Relaxed structures from a DFT study of the fcc Cu(001) / Al-terminated CsCl-type NiAl(001) junction

They can include metastable forms and reference structures, such as a clean host or a free molecule. Learned potentials proposed many of the starting structures, and made any amorphous part.

The stack (Al16Cu35Ni12), relaxed in r2SCAN under constraints:
63
Lattice="5.6906 0 0 0 5.6906 0 0 0 35" pbc="T T F"
Cu 1.707 0.569 6.5
Cu 5.122 1.707 6.5
Cu 2.845 2.845 6.5
Cu 0.569 3.983 6.5
Cu 3.983 5.121 6.5
Cu 0 0 8.271
Cu 3.414 1.138 8.271
Cu 1.138 2.276 8.271
Cu 4.552 3.414 8.271
Cu 2.276 4.552 8.271
Cu 1.707 0.569 10.042
Cu 5.122 1.707 10.042
Cu 2.845 2.845 10.042
Cu 0.569 3.983 10.042
Cu 3.983 5.121 10.042
Cu 3.414 1.145 11.808
Cu 1.132 2.276 11.808
Cu 4.553 3.415 11.82
Cu 2.283 4.554 11.808
Cu 0.001 5.684 11.808
Cu 1.708 0.57 13.562
Cu 5.115 1.695 13.58
Cu 2.833 2.853 13.58
Cu 0.583 3.977 13.58
Cu 3.991 5.135 13.58
Cu 4.553 3.415 15.298
Cu 3.376 1.143 15.357
Cu 1.136 2.236 15.358
Cu 2.281 4.594 15.357
Cu 0.041 5.688 15.356
Cu 5.046 1.7 17.079
Cu 2.836 2.922 17.079
Cu 0.58 3.908 17.078
Cu 4.062 5.13 17.078
Cu 1.709 0.569 17.424
Al 3.237 1.888 19.211
Al 0.393 2.093 19.21
Al 3.03 4.735 19.211
Al 0.187 4.939 19.211
Ni 1.711 0.569 20.636
Ni 4.557 0.569 20.719
Ni 1.712 3.413 20.72
Ni 4.557 3.414 20.699
Al 0.294 1.985 22.119
Al 3.128 1.987 22.119
Al 0.295 4.841 22.119
Al 3.13 4.843 22.119
Ni 4.557 3.414 23.547
Ni 1.712 0.569 23.562
Ni 4.557 0.568 23.551
Ni 1.712 3.414 23.552
Al 0.289 1.991 25.018
Al 3.134 1.991 25.018
Al 0.289 4.836 25.018
Al 3.134 4.836 25.018
Ni 1.712 0.568 26.462
Ni 4.557 0.568 26.462
Ni 1.712 3.414 26.462
Ni 4.557 3.414 26.462
Al 0.289 1.991 27.906
Al 3.134 1.991 27.906
Al 0.289 4.836 27.906
Al 3.134 4.836 27.906

The stack (Al16Cu34Ni12), relaxed in r2SCAN under constraints:
62
Lattice="5.6906 0 0 0 5.6906 0 0 0 35" pbc="T T F"
Cu 1.707 0.569 6.5
Cu 5.122 1.707 6.5
Cu 2.845 2.845 6.5
Cu 0.569 3.983 6.5
Cu 3.983 5.121 6.5
Cu 0 0 8.271
Cu 3.414 1.138 8.271
Cu 1.138 2.276 8.271
Cu 4.552 3.414 8.271
Cu 2.276 4.552 8.271
Cu 1.707 0.569 10.042
Cu 5.122 1.707 10.042
Cu 2.845 2.845 10.042
Cu 0.569 3.983 10.042
Cu 3.983 5.121 10.042
Cu 0 0 11.785
Cu 3.406 1.129 11.815
Cu 1.129 2.285 11.815
Cu 4.561 3.405 11.815
Cu 2.284 4.562 11.815
Cu 2.844 2.845 13.547
Cu 1.658 0.575 13.584
Cu 5.116 1.659 13.584
Cu 0.576 4.03 13.584
Cu 4.032 5.115 13.583
Cu 3.287 1.122 15.301
Cu 1.122 2.404 15.305
Cu 4.568 3.285 15.3
Cu 2.406 4.57 15.303
Cu 0 5.686 15.544
Cu 1.477 1.237 17.296
Cu 4.448 1.466 17.297
Cu 1.249 4.209 17.299
Cu 4.223 4.434 17.302
Al 2.849 2.836 18.782
Al 0.005 2.836 18.879
Al 0.004 5.683 18.901
Al 2.849 5.682 18.879
Ni 1.446 1.417 20.296
Ni 4.269 1.432 20.295
Ni 1.43 4.24 20.295
Ni 4.254 4.255 20.294
Al 0.004 2.836 21.741
Al 2.85 2.836 21.74
Al 0.004 5.681 21.734
Al 2.85 5.681 21.741
Ni 1.426 1.411 23.177
Ni 4.274 1.412 23.177
Ni 1.425 4.258 23.177
Ni 4.273 4.259 23.177
Al 0.004 2.835 24.637
Al 2.849 2.835 24.637
Al 0.004 5.68 24.637
Al 2.849 5.68 24.637
Ni 1.427 1.412 26.081
Ni 4.272 1.412 26.081
Ni 1.427 4.257 26.081
Ni 4.272 4.257 26.081
Al 0.004 2.835 27.525
Al 2.849 2.835 27.525
Al 0.004 5.68 27.525
Al 2.849 5.68 27.525

The stack (Al16Cu34Ni12), relaxed in r2SCAN under constraints:
62
Lattice="5.6906 0 0 0 5.6906 0 0 0 35" pbc="T T F"
Cu 1.707 0.569 6.5
Cu 5.122 1.707 6.5
Cu 2.845 2.845 6.5
Cu 0.569 3.983 6.5
Cu 3.983 5.121 6.5
Cu 0 0 8.271
Cu 3.414 1.138 8.271
Cu 1.138 2.276 8.271
Cu 4.552 3.414 8.271
Cu 2.276 4.552 8.271
Cu 1.707 0.569 10.042
Cu 5.122 1.707 10.042
Cu 2.845 2.845 10.042
Cu 0.569 3.983 10.042
Cu 3.983 5.121 10.042
Cu 3.403 1.142 11.794
Cu 1.135 2.262 11.824
Cu 4.558 3.428 11.824
Cu 2.289 4.548 11.792
Cu 0 5.69 11.813
Cu 1.734 0.527 13.593
Cu 5.07 1.695 13.557
Cu 2.848 2.848 13.581
Cu 0.627 3.994 13.559
Cu 3.957 5.159 13.594
Cu 1.063 2.199 15.238
Cu 4.642 3.484 15.24
Cu 5.685 0 15.3
Cu 3.332 1.267 15.48
Cu 2.367 4.426 15.498
Cu 1.472 0.192 17.216
Cu 4.186 5.522 17.22
Cu 4.159 2.819 17.408
Cu 1.464 2.91 17.409
Al 5.657 1.403 18.823
Al 5.673 4.317 18.831
Al 2.835 1.394 18.893
Al 2.803 4.328 18.893
Ni 1.383 0.025 20.329
Ni 4.258 0.006 20.328
Ni 1.388 2.864 20.26
Ni 4.251 2.855 20.26
Al 2.821 1.446 21.738
Al 5.665 1.448 21.739
Al 2.82 4.274 21.737
Al 5.667 4.272 21.739
Ni 1.399 0.014 23.172
Ni 4.244 0.014 23.172
Ni 1.4 2.86 23.178
Ni 4.243 2.859 23.178
Al 2.822 1.437 24.635
Al 5.667 1.437 24.635
Al 2.822 4.282 24.635
Al 5.667 4.282 24.635
Ni 1.399 0.014 26.079
Ni 4.245 0.014 26.079
Ni 1.399 2.859 26.079
Ni 4.245 2.859 26.079
Al 2.822 1.437 27.523
Al 5.667 1.437 27.523
Al 2.822 4.282 27.523
Al 5.667 4.282 27.523

The stack (Al16Cu35Ni12), relaxed in r2SCAN under constraints:
63
Lattice="5.6906 0 0 0 5.6906 0 0 0 35" pbc="T T F"
Cu 1.707 0.569 6.5
Cu 5.122 1.707 6.5
Cu 2.845 2.845 6.5
Cu 0.569 3.983 6.5
Cu 3.983 5.121 6.5
Cu 0 0 8.271
Cu 3.414 1.138 8.271
Cu 1.138 2.276 8.271
Cu 4.552 3.414 8.271
Cu 2.276 4.552 8.271
Cu 1.707 0.569 10.042
Cu 5.122 1.707 10.042
Cu 2.845 2.845 10.042
Cu 0.569 3.983 10.042
Cu 3.983 5.121 10.042
Cu 5.69 0 11.787
Cu 3.402 1.136 11.813
Cu 1.136 2.289 11.813
Cu 4.554 3.402 11.813
Cu 2.288 4.554 11.813
Cu 1.673 0.581 13.567
Cu 5.108 1.675 13.566
Cu 2.845 2.846 13.6
Cu 0.58 4.016 13.567
Cu 4.015 5.109 13.567
Cu 3.411 1.057 15.295
Cu 1.055 2.278 15.295
Cu 4.632 3.411 15.298
Cu 2.277 4.635 15.298
Cu 5.688 0.001 15.547
Cu 2.841 2.844 16.726
Cu 1.356 1.154 17.471
Cu 4.528 1.364 17.473
Cu 1.144 4.323 17.467
Cu 4.317 4.541 17.466
Al 2.836 2.844 19.114
Al 5.681 2.845 19.123
Al 2.836 5.688 19.124
Al 5.682 5.688 19.218
Ni 1.433 1.428 20.586
Ni 4.252 1.441 20.586
Ni 1.42 4.247 20.588
Ni 4.238 4.26 20.588
Al 2.836 2.843 22.034
Al 5.681 2.843 22.025
Al 2.836 5.69 22.025
Al 5.681 5.689 22.026
Ni 1.412 1.42 23.464
Ni 4.26 1.421 23.464
Ni 1.411 4.267 23.463
Ni 4.259 4.268 23.463
Al 2.836 2.844 24.924
Al 5.681 2.844 24.924
Al 2.836 5.689 24.924
Al 5.681 5.689 24.924
Ni 1.413 1.421 26.369
Ni 4.258 1.421 26.369
Ni 1.413 4.266 26.369
Ni 4.258 4.266 26.369
Al 2.836 2.844 27.813
Al 5.681 2.844 27.813
Al 2.836 5.689 27.813
Al 5.681 5.689 27.813

One of the parted halves (Cu35), relaxed in r2SCAN with the first 15 atoms held:
35
Lattice="5.6906 0 0 0 5.6906 0 0 0 35" pbc="T T F"
Cu 1.707 0.569 6.5
Cu 5.122 1.707 6.5
Cu 2.845 2.845 6.5
Cu 0.569 3.983 6.5
Cu 3.983 5.121 6.5
Cu 0 0 8.271
Cu 3.414 1.138 8.271
Cu 1.138 2.276 8.271
Cu 4.552 3.414 8.271
Cu 2.276 4.552 8.271
Cu 1.707 0.569 10.042
Cu 5.122 1.707 10.042
Cu 2.845 2.845 10.042
Cu 0.569 3.983 10.042
Cu 3.983 5.121 10.042
Cu 0 0 11.813
Cu 3.414 1.138 11.813
Cu 1.138 2.277 11.812
Cu 4.552 3.415 11.813
Cu 2.276 4.552 11.813
Cu 1.708 0.569 13.583
Cu 5.121 1.707 13.583
Cu 2.845 2.845 13.583
Cu 0.569 3.984 13.583
Cu 3.983 5.122 13.583
Cu 5.69 0 15.364
Cu 3.414 1.138 15.364
Cu 1.138 2.276 15.364
Cu 4.552 3.415 15.365
Cu 2.277 4.553 15.363
Cu 1.708 0.569 17.078
Cu 5.121 1.707 17.079
Cu 2.845 2.846 17.079
Cu 0.569 3.984 17.078
Cu 3.983 5.122 17.079

One of the parted halves (Al16Ni12), relaxed in r2SCAN with the first 12 atoms held:
28
Lattice="5.6906 0 0 0 5.6906 0 0 0 35" pbc="T T F"
Al 0.289 1.991 25.018
Al 3.134 1.991 25.018
Al 0.289 4.836 25.018
Al 3.134 4.836 25.018
Ni 1.712 0.568 26.462
Ni 4.557 0.568 26.462
Ni 1.712 3.414 26.462
Ni 4.557 3.414 26.462
Al 0.289 1.991 27.906
Al 3.134 1.991 27.906
Al 0.289 4.836 27.906
Al 3.134 4.836 27.906
Al 0.289 1.992 19.268
Al 3.135 1.992 19.268
Al 0.289 4.835 19.268
Al 3.135 4.835 19.268
Ni 1.712 0.568 20.617
Ni 4.557 0.568 20.62
Ni 1.712 3.414 20.622
Ni 4.557 3.414 20.625
Al 0.29 1.99 22.111
Al 3.134 1.99 22.111
Al 0.29 4.837 22.111
Al 3.134 4.837 22.111
Ni 1.712 0.568 23.563
Ni 4.557 0.569 23.562
Ni 1.712 3.414 23.562
Ni 4.557 3.414 23.562
